Relaxed structures from a DFT study of an O vacancy near the interface of amorphous Al2O3 on amorphous SiO2

They can include metastable forms and reference structures, such as a clean host or a free molecule. Learned potentials proposed many of the starting structures, and made any amorphous part.

A periodic cell (Al52O147Si35, charge +2), relaxed in r2SCAN:
234
Lattice="11 0 0 0 11 0 0 0 24.3453" pbc="T T T"
Al 5.322 1.011 0.125
Al 2.394 8.277 0.09
Al 2.465 2.915 0.235
O 2.902 6.285 0.317
Si 7.087 7.407 0.264
O 1.041 1.918 0.403
O 4.192 8.649 0.373
Si 8.888 5.147 0.463
O 4.057 2.183 0.57
Al 5.998 4.822 0.613
O 2.364 10.214 0.574
Al 0.885 0.158 0.69
Al 10.512 2.796 0.825
O 9.416 1.531 1.107
O 7.643 4.337 1.226
O 6.032 6.546 1.225
Al 9.826 7.728 1.274
O 8.066 8.283 1.272
Al 3.818 9.988 1.566
O 5.106 0.179 1.738
O 9.502 6.002 1.747
O 1.866 7.913 1.76
O 2.587 3.696 1.902
O 5.411 4.138 2.132
Al 2.399 6.242 2.056
Al 4.149 2.969 2.219
O 10.901 3.533 2.402
Al 8.459 1.234 2.458
O 0.642 10.815 2.453
O 10.512 8.526 2.627
Al 7.377 9.074 2.821
O 7.467 10.816 2.763
Al 1.269 9.141 2.883
Al 7.082 4.082 3.018
Al 10.357 5.119 3.047
Al 5.403 6.775 2.954
O 5.764 8.464 3.015
O 7.066 2.244 3.097
O 1.182 5.519 3.108
Al 5.907 0.834 3.23
O 3.06 9.832 3.151
Al 1.445 3.689 3.388
O 3.681 6.393 3.365
O 4.41 1.981 3.651
Al 0.306 0.834 3.808
O 9.608 1.376 3.841
O 8.707 4.199 3.882
O 1.608 1.974 3.991
O 6.388 5.633 3.97
O 8.367 8.409 4.09
O 10.08 6.307 4.304
Al 10.186 8.038 4.352
O 2.799 4.03 4.602
O 0.998 8.487 4.551
Al 3.867 10.206 4.638
O 5.524 10.845 4.685
Al 3.161 2.233 4.971
Al 9.432 2.739 4.964
Al 3.025 5.727 4.989
O 10.93 3.732 5.066
O 0.204 10.856 5.333
Al 9.21 5.331 5.425
O 2.986 0.448 5.557
O 3.549 8.752 5.608
Al 6.281 5.955 5.762
Al 7.921 8.292 5.801
Al 1.861 8.308 6.037
O 7.982 10.15 6.033
O 4.406 5.714 6.106
O 8.053 6.436 6.144
O 6.133 7.747 6.111
Al 6.47 0.06 6.198
O 9.791 8.3 6.174
Al 9.601 10.843 6.19
O 8.788 3.829 6.32
O 9.681 1.608 6.433
O 2.026 6.62 6.427
Al 1.543 0.105 6.476
O 6.766 1.662 6.636
O 3.611 2.751 6.742
O 6.274 4.364 6.658
Al 10.849 3.907 6.841
Al 4.749 8.519 6.843
O 10.508 5.637 6.897
Al 7.41 3.134 7.146
Al 4.582 4.202 7.059
O 5.605 9.995 7.249
O 1.494 4.208 7.436
O 1.664 9.553 7.357
O 1.221 1.463 7.524
Al 9.66 7.032 7.587
O 9.941 10.75 7.941
Al 2.331 2.796 8.04
Al 1.277 5.916 8.002
Al 10.529 1.45 8.209
O 10.221 3.203 8.398
O 8.584 8.223 8.452
O 3.995 8.665 8.474
O 0.154 7.29 8.644
O 4.494 4.143 8.843
O 8.664 5.821 8.785
O 7.483 3.412 8.932
Al 8.864 9.85 8.95
Al 2.505 9.465 8.965
Al 5.681 9.604 8.997
Al 9.082 4.196 9.325
O 7.291 10.397 9.3
Al 7.711 7.103 9.51
O 2.095 5.468 9.621
O 5.073 0.127 9.693
O 6.167 7.965 9.703
O 2.038 2.779 9.77
Al 6.008 3.822 9.842
O 2.507 10.953 9.876
O 10.964 1.061 9.993
Al 3.808 5.312 10.24
Al 0.052 8.131 10.223
O 1.798 8.433 10.312
O 9.974 9.727 10.381
Al 6.699 0.644 10.501
O 5.684 5.372 10.586
Al 1.702 1.326 10.727
O 8.449 0.94 10.84
O 9.877 4.244 10.854
Si 9.901 0.306 11.007
O 6.004 2.424 10.98
Al 1.518 4.08 11.04
O 3.936 6.922 11.069
Al 4.073 10.87 11.102
O 7.782 6.858 11.234
Al 5.819 7.071 11.325
O 10.318 7.362 11.509
O 3.314 4.155 11.578
Si 2.864 8.044 11.588
O 3.722 9.342 11.781
O 5.842 10.952 11.933
O 3.12 1.03 12.024
O 0.98 2.457 12.018
O 7.631 3.965 12.078
Si 9.211 4.267 12.337
O 0.968 5.128 12.322
Si 8.998 7.069 12.344
O 10.482 0.473 12.495
Si 6.461 2.982 12.523
O 2.002 7.521 12.817
O 5.949 7.845 12.872
O 9.209 5.669 13.119
Si 10.882 1.948 13.152
O 9.729 3.048 13.223
O 5.292 3.855 13.209
Si 3.679 4.043 13.204
O 8.521 8.239 13.33
O 6.926 1.727 13.423
Si 6.125 0.3 13.5
Si 1.621 6.053 13.454
Si 3.251 1.144 13.677
O 3.066 2.732 13.939
O 3.059 5.355 13.899
Si 7.005 8.455 13.926
O 4.692 0.619 14.155
O 6.883 10.077 14.172
O 2.18 0.185 14.385
O 0.203 1.685 14.693
O 0.632 6.293 14.684
O 6.903 7.75 15.352
Si 1.074 0.589 15.519
O 0.227 10.35 16.052
Si 10.993 6.457 16.16
O 9.785 5.405 16.425
O 10.402 7.952 16.365
O 1.832 1.287 16.73
Si 6.82 7.81 16.964
O 1.157 6.183 17.23
Si 10.686 9.315 17.189
O 5.4 7.162 17.363
O 7.012 9.386 17.408
O 8.127 1.156 17.6
O 7.84 6.726 17.584
O 1.591 3.647 17.695
Si 8.852 5.487 17.763
O 3.131 8.117 17.916
O 9.415 9.932 17.948
O 8.194 3.986 17.951
Si 1.822 2.117 18.102
Si 7.947 10.564 18.101
Si 1.83 5.14 18.251
O 3.408 5.515 18.281
Si 4.171 6.952 18.348
O 0.709 9.009 18.386
Si 8 2.493 18.588
O 3.25 1.94 18.846
Si 2.197 8.918 18.95
O 9.766 6 19.005
O 0.705 1.504 19.131
O 2.767 10.4 19.097
O 6.516 2.277 19.239
O 7.327 10.775 19.601
O 1.121 5.2 19.716
O 9.05 2.374 19.844
Si 3.335 0.682 19.869
O 4.618 7.146 19.908
O 4.843 0.393 20.249
Si 6.342 0.95 20.174
Si 10.672 5.66 20.304
O 2.27 8.125 20.371
Si 0.754 1.237 20.749
O 2.327 0.989 21.127
O 9.733 4.614 21.099
Si 3.577 7.496 21.1
Si 9.624 3.037 21.218
O 10.823 0.029 21.267
O 10.984 6.737 21.438
O 0.144 2.531 21.497
O 6.625 1.365 21.688
O 3.29 6.204 22.021
O 4.257 8.615 22.056
O 9.873 8.857 22.186
O 8.694 2.673 22.492
Si 10.019 10.414 22.545
Si 10.977 7.766 22.661
O 8.558 0.061 22.789
Si 7.72 1.436 22.855
O 1.48 8.251 23.001
O 2.449 4.058 23.337
Si 5.021 9.131 23.344
Si 3.408 5.338 23.368
O 5.068 10.705 23.402
O 6.444 8.355 23.518
O 4.945 4.88 23.642
O 7.939 6.182 23.936
O 10.794 10.478 23.947
O 10.437 7.246 24.11
O 6.873 1.706 24.218
O 9.993 4.186 24.247

A periodic cell (Al52O147Si35, charge +1, net moment 1 μB), relaxed in r2SCAN:
234
Lattice="11 0 0 0 11 0 0 0 24.3453" pbc="T T T"
Al 2.382 8.37 0.048
Al 5.369 0.985 0.123
Al 2.502 2.884 0.157
O 2.876 6.316 0.22
Si 7.12 7.393 0.258
O 1.047 1.928 0.381
Si 8.902 5.131 0.426
O 4.185 8.685 0.357
O 4.082 2.138 0.516
Al 6.001 4.793 0.591
O 2.363 10.264 0.603
Al 0.861 0.19 0.759
Al 10.522 2.788 0.858
O 9.454 1.509 1.192
O 7.653 4.329 1.163
O 6.063 6.521 1.196
Al 9.854 7.74 1.222
O 8.091 8.282 1.26
Al 3.828 10.003 1.597
O 5.145 0.172 1.737
O 9.559 6.016 1.659
O 1.859 7.962 1.704
O 2.638 3.668 1.796
Al 2.388 6.286 1.954
O 5.438 4.084 2.09
Al 4.178 2.916 2.187
O 10.922 3.525 2.417
O 0.616 10.836 2.515
Al 8.512 1.24 2.574
O 10.512 8.505 2.604
Al 7.422 9.066 2.841
O 7.5 10.81 2.795
Al 5.436 6.753 2.929
Al 1.254 9.163 2.867
Al 7.129 4.084 3.009
Al 10.324 5.126 3.011
O 1.207 5.509 3.003
O 5.815 8.435 2.989
O 7.09 2.246 3.116
Al 1.518 3.653 3.226
O 3.692 6.411 3.212
O 3.07 9.847 3.177
Al 5.934 0.83 3.262
O 4.416 1.957 3.646
O 8.753 4.366 3.716
Al 0.32 0.833 3.931
O 1.652 1.962 3.928
O 9.607 1.334 3.977
O 6.341 5.581 3.963
O 8.397 8.38 4.117
O 10.166 6.255 4.343
Al 10.196 7.984 4.342
O 2.775 4.03 4.478
O 0.976 8.534 4.515
Al 3.865 10.256 4.679
O 5.548 10.804 4.69
Al 3.03 5.723 4.79
Al 3.162 2.293 4.998
Al 9.417 2.371 5.394
O 10.88 3.329 5.402
Al 9.124 5.199 5.359
O 0.237 10.857 5.475
O 2.994 0.492 5.627
O 3.555 8.786 5.634
Al 6.205 5.93 5.781
Al 7.885 8.199 5.821
O 4.369 5.705 5.906
O 7.986 6.376 6.029
Al 1.87 8.312 5.964
O 8.417 3.648 6.101
O 1.969 6.575 6.136
O 7.969 10.021 6.139
Al 6.499 0.015 6.227
O 6.095 7.72 6.189
O 9.844 8.326 6.231
Al 9.686 10.405 6.466
Al 1.589 0.087 6.599
O 6.561 1.66 6.589
O 9.498 1.232 6.739
O 3.535 2.917 6.731
O 10.305 5.5 6.758
Al 4.727 8.531 6.912
Al 10.954 3.929 7.014
O 6.106 4.57 7.03
Al 7.129 3.148 7.144
Al 4.347 4.503 7.305
O 5.598 9.999 7.29
O 1.656 9.446 7.381
O 1.243 1.411 7.69
O 1.531 4.211 7.682
Al 9.817 6.906 7.688
Al 1.79 5.932 7.806
Al 2.441 2.74 8.173
O 10.101 10.487 8.222
Al 10.485 1.307 8.323
O 10.162 3.111 8.395
O 3.43 5.823 8.462
O 3.981 8.732 8.541
O 0.455 6.823 8.628
O 8.764 8.125 8.58
O 8.69 5.701 8.779
O 7.434 3.252 8.943
O 4.388 3.662 9.015
Al 5.694 9.63 9.031
Al 2.395 9.293 9.055
Al 9.011 4.056 9.337
Al 8.939 9.716 9.296
Al 7.714 7.005 9.435
O 7.316 10.386 9.395
O 6.189 7.927 9.649
O 5.061 0.201 9.688
Al 5.965 3.647 9.834
O 1.967 2.692 9.889
O 2.379 10.812 9.953
Al 3.953 5.243 10.112
O 10.827 1.096 10.191
O 5.767 5.302 10.402
O 1.91 8.05 10.373
Al 6.67 0.679 10.533
Al 0.613 6.746 10.454
Al 1.562 1.221 10.792
O 9.73 4.192 10.923
O 9.518 9.959 10.9
O 8.277 1.304 10.959
Al 4.016 10.874 11.048
O 5.935 2.458 11.14
Al 1.48 3.959 11.13
Si 9.642 0.506 11.234
O 4.02 6.74 11.191
O 7.76 6.803 11.18
O 10.241 7.447 11.171
Al 5.883 7.012 11.273
O 3.26 4.163 11.577
Si 3.032 7.965 11.616
O 3.883 9.267 11.61
O 1.048 5.583 11.984
O 5.78 10.995 11.953
O 2.984 0.916 12.056
O 0.942 2.56 12.187
Si 9.025 7.19 12.168
O 7.562 4.041 12.368
Si 9.13 4.375 12.421
Si 6.389 3.014 12.647
O 10.218 0.767 12.724
O 5.988 7.806 12.833
O 9.297 5.848 13.026
O 2.228 7.646 12.977
Si 3.62 4.009 13.197
O 8.549 8.34 13.18
Si 10.812 2.142 13.342
O 5.223 3.951 13.279
Si 1.637 6.203 13.434
Si 6.041 0.283 13.525
O 9.812 3.373 13.459
O 6.761 1.753 13.587
Si 3.174 1.067 13.694
Si 7.054 8.466 13.842
O 3.084 2.665 13.931
O 2.856 5.237 13.912
O 4.577 0.462 14.181
O 6.854 10.069 14.153
O 2.048 0.198 14.429
O 0.541 6.375 14.572
O 0.2 1.85 14.869
O 7.035 7.748 15.278
Si 1.019 0.66 15.603
Si 10.956 6.509 16.086
O 0.138 10.437 16.118
O 10.381 8.002 16.34
O 9.766 5.447 16.369
O 1.845 1.273 16.819
Si 6.858 7.844 16.877
O 1.175 6.222 17.092
O 5.398 7.268 17.248
Si 10.673 9.334 17.215
O 7.058 9.42 17.325
O 8.183 1.163 17.598
O 1.694 3.714 17.634
O 7.804 6.727 17.56
Si 8.85 5.515 17.723
O 8.227 4.001 17.932
O 3.207 8.306 17.914
O 9.425 9.905 18.042
Si 1.874 2.201 18.127
Si 7.966 10.572 18.086
Si 1.86 5.229 18.159
O 3.418 5.665 18.194
Si 4.208 7.085 18.288
O 0.735 8.984 18.364
Si 8.033 2.506 18.577
O 3.308 2 18.85
O 9.784 6.07 18.931
Si 2.207 8.99 18.975
O 0.753 1.699 19.207
O 6.541 2.278 19.207
O 2.631 10.504 19.239
O 1.137 5.288 19.616
O 7.309 10.766 19.566
O 9.071 2.405 19.84
O 4.682 7.211 19.848
Si 3.343 0.773 19.914
Si 6.348 0.951 20.144
O 4.848 0.39 20.208
Si 10.696 5.742 20.232
O 2.318 8.116 20.337
Si 0.812 1.372 20.816
O 9.765 4.684 21.014
Si 3.635 7.5 21.062
O 2.401 1.205 21.186
Si 9.599 3.121 21.211
O 10.994 0.075 21.297
O 10.999 6.823 21.362
O 0.085 2.584 21.593
O 6.627 1.351 21.656
O 3.338 6.182 21.937
O 4.296 8.605 22.044
O 9.909 8.951 22.128
O 8.57 2.849 22.426
Si 10.106 10.491 22.54
Si 0.007 7.847 22.601
O 8.687 0.236 22.713
Si 7.724 1.522 22.812
O 1.516 8.331 22.924
O 2.484 4.046 23.268
Si 3.421 5.344 23.314
Si 5.048 9.127 23.342
O 5.127 10.7 23.37
O 6.461 8.341 23.517
O 4.956 4.896 23.612
O 7.994 6.202 23.896
O 10.482 7.324 24.044
O 10.816 10.48 23.977
O 6.891 1.73 24.182
O 10.009 4.15 24.233

A periodic cell (Al52O147Si35, charge +2), relaxed in r2SCAN:
234
Lattice="11 0 0 0 11 0 0 0 24.3453" pbc="T T T"
Al 2.314 8.434 0.004
Al 5.362 1.013 0.075
Al 2.456 2.875 0.086
O 2.833 6.334 0.176
Si 7.086 7.42 0.263
O 4.115 8.744 0.306
O 0.985 1.946 0.371
Si 8.865 5.158 0.436
O 4.041 2.134 0.466
Al 5.964 4.814 0.582
O 2.273 10.321 0.564
Al 0.752 0.215 0.773
Al 10.472 2.808 0.873
O 7.618 4.354 1.174
O 6.016 6.545 1.184
Al 9.831 7.751 1.2
O 9.453 1.502 1.264
O 8.065 8.294 1.272
Al 3.75 10.077 1.522
O 5.127 0.175 1.686
O 2.598 3.685 1.713
O 9.51 6.042 1.679
O 1.79 7.992 1.651
Al 2.343 6.325 1.894
Al 4.133 2.925 2.128
O 5.398 4.09 2.074
O 10.859 3.562 2.431
O 0.536 10.822 2.532
Al 8.482 1.243 2.632
O 10.467 8.463 2.623
O 7.476 10.801 2.84
Al 5.394 6.762 2.907
Al 7.418 9.05 2.875
Al 1.194 9.16 2.851
Al 7.097 4.084 3.001
Al 10.27 5.156 3.025
O 1.173 5.549 2.968
O 5.819 8.42 3.048
O 7.044 2.247 3.108
Al 1.492 3.68 3.123
O 3.012 9.856 3.106
Al 5.887 0.828 3.22
O 3.642 6.447 3.161
O 4.346 1.933 3.577
O 1.575 1.983 3.841
O 8.708 4.391 3.751
Al 0.264 0.83 3.949
O 6.312 5.592 3.936
O 9.549 1.322 4.061
O 8.387 8.343 4.168
O 2.744 4.047 4.363
O 10.18 6.203 4.438
Al 10.176 7.938 4.36
O 0.929 8.536 4.519
Al 3.792 10.264 4.602
O 5.483 10.784 4.646
Al 2.954 5.736 4.711
Al 3.06 2.292 4.896
Al 9.104 5.121 5.413
O 2.914 0.484 5.55
O 3.506 8.77 5.542
O 0.181 10.847 5.517
Al 9.434 2.229 5.568
O 10.931 3.103 5.642
Al 6.16 5.887 5.728
O 4.301 5.742 5.834
Al 7.89 8.129 5.871
Al 1.835 8.301 5.953
O 7.965 6.299 6.113
O 8.429 3.554 6.156
O 1.87 6.565 6.173
O 6.093 7.673 6.232
O 7.904 9.941 6.224
Al 6.447 10.954 6.151
O 9.797 8.271 6.325
Al 1.56 0.12 6.594
O 6.549 1.574 6.558
O 3.346 2.923 6.57
Al 9.661 10.284 6.56
O 6.012 4.448 6.838
Al 4.68 8.491 6.782
O 9.452 1.09 6.909
O 10.244 5.381 6.869
Al 7.059 3.078 7.107
Al 4.255 4.418 7.141
Al 10.929 3.817 7.198
O 5.42 10.012 7.247
O 1.693 9.463 7.362
O 1.273 1.347 7.814
Al 1.72 5.885 7.833
Al 9.633 6.734 7.819
O 1.489 4.16 7.892
Al 2.565 2.734 8.247
O 3.419 5.787 8.348
O 10.153 10.309 8.318
Al 10.509 1.175 8.423
O 3.869 8.315 8.394
O 10.102 2.983 8.576
O 4.29 3.403 8.721
O 8.532 7.983 8.694
O 7.276 3.226 8.918
O 0.339 6.492 8.873
Al 5.881 9.873 8.914
O 8.637 5.604 8.988
Al 2.399 9.257 9.003
Al 4.5 6.781 9.318
Al 8.919 9.595 9.348
O 7.432 10.57 9.269
Al 8.878 3.902 9.441
O 5.926 5.648 9.496
Al 5.703 3.823 9.625
Al 7.405 6.787 9.553
O 5.131 0.286 9.67
O 5.979 8.208 9.696
O 2.01 2.63 9.989
O 2.548 10.749 9.965
O 10.918 0.917 10.286
O 2.013 8.103 10.287
Al 6.748 0.913 10.425
Al 10.971 6.122 10.582
Al 1.649 1.099 10.812
O 8.402 1.491 10.808
O 9.929 4.535 10.902
O 5.869 2.655 11.036
O 9.307 9.971 10.998
O 4.236 6.877 11.123
Al 4.149 10.882 11.064
Si 9.617 0.508 11.262
O 7.472 7.146 11.33
O 10.099 7.41 11.264
Al 1.83 3.708 11.373
Si 3.034 7.966 11.515
Al 5.744 7.967 11.559
O 4.112 9.198 11.589
O 3.461 3.972 11.769
O 1.175 5.409 11.838
O 5.989 0.076 11.896
O 7.691 4.053 11.971
O 3.092 0.874 12.094
O 1.009 2.417 12.303
Si 8.853 7.318 12.266
Si 9.179 4.48 12.405
Si 6.435 3.191 12.502
O 10.067 0.807 12.784
O 2.277 7.571 12.871
O 9.076 5.919 13.076
O 6.01 8.337 13.195
Si 3.822 4.032 13.324
O 5.442 4.171 13.329
O 8.639 8.481 13.328
O 6.837 1.949 13.445
Si 10.79 2.12 13.386
O 9.867 3.439 13.383
Si 1.7 6.134 13.356
Si 6.223 0.439 13.485
Si 3.322 1.08 13.741
O 2.91 5.232 13.942
O 4.739 0.422 14.12
O 3.376 2.659 14.077
Si 7.242 8.807 14.106
O 7.187 10.435 14.266
O 0.525 6.295 14.422
O 2.149 0.268 14.459
O 0.191 1.847 14.902
O 7.245 8.02 15.479
Si 1.075 0.68 15.62
Si 10.979 6.481 15.984
O 0.206 10.427 16.07
O 10.482 7.999 16.242
O 9.733 5.492 16.296
O 1.877 1.284 16.844
O 1.208 6.137 16.952
Si 6.899 7.913 17.05
O 5.435 7.269 17.233
Si 10.717 9.322 17.156
O 8.233 1.175 17.625
O 6.991 9.459 17.591
O 1.638 3.684 17.688
Si 8.881 5.523 17.702
O 7.84 6.754 17.658
O 8.256 4.011 17.887
O 3.188 8.238 17.858
O 9.434 9.879 17.942
Si 1.888 5.221 18.1
O 3.459 5.613 18.076
Si 1.871 2.179 18.178
Si 4.217 7.043 18.24
Si 8.02 10.609 18.178
O 0.752 8.993 18.332
Si 8.068 2.536 18.577
O 3.306 2.016 18.903
O 9.868 6.013 18.884
Si 2.236 8.982 18.925
O 2.726 10.486 19.134
O 0.757 1.608 19.227
O 6.571 2.318 19.193
O 1.237 5.407 19.578
O 7.458 10.875 19.689
O 9.111 2.462 19.834
O 4.663 7.165 19.806
Si 3.386 0.733 19.901
O 4.909 0.386 20.169
Si 6.385 1.016 20.167
Si 10.773 5.765 20.204
O 2.334 8.152 20.311
Si 0.824 1.28 20.837
O 9.92 4.678 21.026
Si 3.637 7.501 21.026
O 2.415 1.072 21.184
Si 9.671 3.125 21.215
O 10.969 0.013 21.333
O 10.984 6.897 21.302
O 0.129 2.518 21.606
O 6.58 1.491 21.673
O 3.315 6.2 21.912
O 4.316 8.608 21.994
O 9.796 8.937 22.171
O 8.619 2.876 22.42
Si 10.95 7.862 22.584
Si 10.026 10.478 22.561
O 8.626 0.268 22.686
Si 7.713 1.588 22.805
O 1.447 8.393 22.887
O 2.457 4.052 23.212
Si 3.389 5.355 23.284
Si 5.022 9.156 23.307
O 5.112 10.731 23.319
O 6.431 8.378 23.532
O 4.921 4.907 23.602
O 7.958 6.225 23.904
O 10.466 7.293 24.03
O 10.699 10.462 24.02
O 6.888 1.78 24.185
O 9.97 4.171 24.252

A periodic cell (Al52O147Si35, charge +2), relaxed in r2SCAN:
234
Lattice="11 0 0 0 11 0 0 0 24.3453" pbc="T T T"
Al 5.311 0.973 0.113
Al 2.374 8.273 0.077
Al 2.451 2.877 0.22
O 2.874 6.263 0.272
Si 7.099 7.381 0.275
O 1.026 1.881 0.391
O 4.176 8.622 0.367
Si 8.879 5.107 0.454
O 4.042 2.141 0.551
Al 5.966 4.786 0.588
O 2.347 10.189 0.607
Al 0.868 0.134 0.732
Al 10.501 2.758 0.82
O 9.409 1.492 1.126
O 7.612 4.311 1.192
O 6.02 6.512 1.203
Al 9.84 7.688 1.283
O 8.072 8.232 1.309
Al 3.813 9.948 1.581
O 5.096 0.145 1.73
O 9.529 5.953 1.722
O 1.853 7.888 1.746
O 2.558 3.619 1.902
Al 2.38 6.215 2.012
O 5.379 4.084 2.1
Al 4.124 2.906 2.214
O 10.891 3.492 2.387
Al 8.426 1.181 2.453
O 0.645 10.798 2.504
O 10.512 8.504 2.637
O 7.441 10.768 2.772
Al 5.397 6.744 2.925
Al 7.393 9.024 2.864
Al 1.269 9.11 2.888
Al 7.041 4.05 2.982
O 5.775 8.422 3.03
O 7.032 2.203 3.082
Al 10.356 5.076 3.062
O 1.2 5.483 3.096
Al 5.883 0.783 3.235
O 3.075 9.781 3.175
O 3.676 6.358 3.3
Al 1.416 3.647 3.396
O 4.364 1.91 3.652
O 8.668 4.182 3.789
Al 0.268 0.763 3.892
O 9.552 1.306 3.875
O 6.342 5.591 3.944
O 1.531 1.948 4.075
O 8.386 8.417 4.156
O 10.063 6.306 4.265
Al 10.193 8.026 4.383
O 2.807 3.967 4.588
O 1.005 8.483 4.561
Al 3.852 10.16 4.682
O 5.515 10.816 4.714
Al 9.408 2.807 4.794
O 10.863 3.86 4.944
Al 3.02 5.679 4.889
Al 3.121 2.172 4.986
Al 9.262 5.339 5.441
O 0.139 10.786 5.419
O 2.923 0.383 5.595
Al 6.263 5.938 5.737
O 3.546 8.704 5.665
Al 7.987 8.239 5.882
Al 1.853 8.232 6.045
O 4.372 5.705 6.06
O 8.003 6.36 6.089
O 8.075 10.137 6.07
Al 6.534 0.003 6.189
O 8.74 3.788 6.239
O 6.145 7.731 6.197
O 9.841 8.105 6.232
Al 9.561 0.099 6.27
O 1.968 6.496 6.275
O 10.048 1.828 6.355
O 7.017 1.584 6.572
O 6.202 4.304 6.618
Al 1.5 10.995 6.557
O 3.607 2.702 6.764
Al 10.667 3.62 6.789
O 10.451 5.482 6.9
Al 4.759 8.523 6.909
Al 4.516 4.209 7.032
Al 7.383 3.139 7.115
O 5.608 10.019 7.263
O 1.375 3.979 7.402
O 1.609 9.419 7.413
O 1.278 1.289 7.719
Al 1.145 5.704 7.685
Al 9.745 6.989 7.7
O 9.821 10.929 8.032
Al 2.345 2.684 8.08
Al 10.629 1.447 8.476
O 10.12 3.149 8.492
O 8.685 8.286 8.493
O 3.981 8.709 8.524
O 0.301 6.956 8.654
O 4.405 4.198 8.836
O 8.645 5.842 8.788
O 7.411 3.454 8.899
Al 5.669 9.702 9.024
Al 2.406 9.329 9.069
Al 8.868 9.907 9.124
O 7.258 10.521 9.316
Al 9.015 4.205 9.368
Al 7.742 7.192 9.486
O 5.015 0.255 9.672
O 2.018 5.435 9.696
O 6.183 8.04 9.701
O 2.039 2.711 9.827
Al 5.952 3.873 9.8
O 2.418 10.839 9.989
O 10.922 1.106 10.218
Al 3.819 5.342 10.294
Al 0.726 6.786 10.416
O 1.919 8.172 10.41
Al 6.659 0.79 10.48
O 5.694 5.42 10.54
O 9.534 10.009 10.715
Al 1.65 1.272 10.83
O 8.318 1.359 10.865
O 9.842 4.338 10.893
O 5.926 2.569 11.019
Al 1.57 4.025 11.061
Al 4.046 10.917 11.087
Si 9.659 0.527 11.184
O 3.994 6.88 11.235
O 7.793 6.907 11.199
O 10.328 7.444 11.204
Al 5.888 7.111 11.328
O 3.317 4.145 11.615
Si 2.984 8.08 11.7
O 3.85 9.37 11.781
O 5.823 0.069 11.909
O 1.079 5.56 11.988
O 3.056 1.015 12.071
O 0.98 2.596 12.127
O 7.624 4.077 12.194
Si 9.09 7.244 12.184
Si 9.186 4.438 12.387
Si 6.432 3.088 12.553
O 10.226 0.779 12.673
O 6.029 7.902 12.868
O 9.284 5.886 13.047
O 2.147 7.673 13.008
Si 3.675 4.042 13.243
O 8.615 8.4 13.194
Si 10.843 2.156 13.284
O 5.285 3.991 13.26
O 9.831 3.381 13.391
Si 1.626 6.19 13.438
Si 6.116 0.355 13.485
O 6.843 1.824 13.466
Si 3.24 1.12 13.723
O 2.914 5.297 13.901
Si 7.121 8.541 13.866
O 3.129 2.715 13.984
O 6.944 10.159 14.12
O 4.669 0.548 14.168
O 2.13 0.22 14.435
O 0.534 6.291 14.584
O 0.243 1.841 14.799
O 7.067 7.826 15.3
Si 1.043 0.657 15.576
Si 10.946 6.483 16.096
O 0.162 10.418 16.057
O 10.391 7.99 16.307
O 9.746 5.436 16.393
O 1.817 1.275 16.817
Si 6.85 7.859 16.902
O 1.157 6.204 17.111
O 5.394 7.253 17.25
Si 10.676 9.333 17.172
O 7.023 9.429 17.37
O 8.146 1.175 17.601
O 7.805 6.742 17.573
O 1.644 3.69 17.663
Si 8.831 5.513 17.748
O 3.181 8.254 17.913
O 8.194 4.005 17.958
O 9.419 9.925 17.973
Si 1.839 2.176 18.145
Si 7.957 10.583 18.092
Si 1.843 5.207 18.172
O 3.41 5.62 18.177
Si 4.195 7.044 18.281
O 0.719 8.985 18.34
Si 8.003 2.507 18.594
O 3.274 1.98 18.867
O 9.765 6.047 18.965
Si 2.188 8.961 18.964
O 0.722 1.645 19.216
O 6.519 2.276 19.241
O 2.637 10.471 19.209
O 1.135 5.286 19.637
O 7.331 10.775 19.589
O 9.05 2.382 19.849
Si 3.328 0.736 19.91
O 4.645 7.158 19.852
O 4.838 0.363 20.202
Si 6.334 0.936 20.16
Si 10.685 5.707 20.257
O 2.29 8.105 20.345
Si 0.783 1.302 20.821
O 9.773 4.633 21.038
Si 3.601 7.464 21.061
O 2.372 1.13 21.188
Si 9.586 3.072 21.226
O 10.954 0.005 21.295
O 10.976 6.772 21.407
O 0.061 2.509 21.615
O 6.585 1.318 21.687
O 3.288 6.16 21.963
O 4.289 8.551 22.049
O 9.869 8.887 22.178
O 8.554 2.796 22.444
Si 10.068 10.438 22.546
Si 10.972 7.788 22.647
O 8.646 0.179 22.727
Si 7.699 1.476 22.828
O 1.483 8.264 22.973
O 2.435 4.027 23.323
Si 3.389 5.312 23.328
Si 5.021 9.096 23.344
O 5.045 10.672 23.387
O 6.459 8.354 23.547
O 4.926 4.86 23.608
O 7.959 6.173 23.931
O 10.786 10.448 23.982
O 10.448 7.264 24.099
O 6.862 1.676 24.208
O 9.972 4.134 24.23
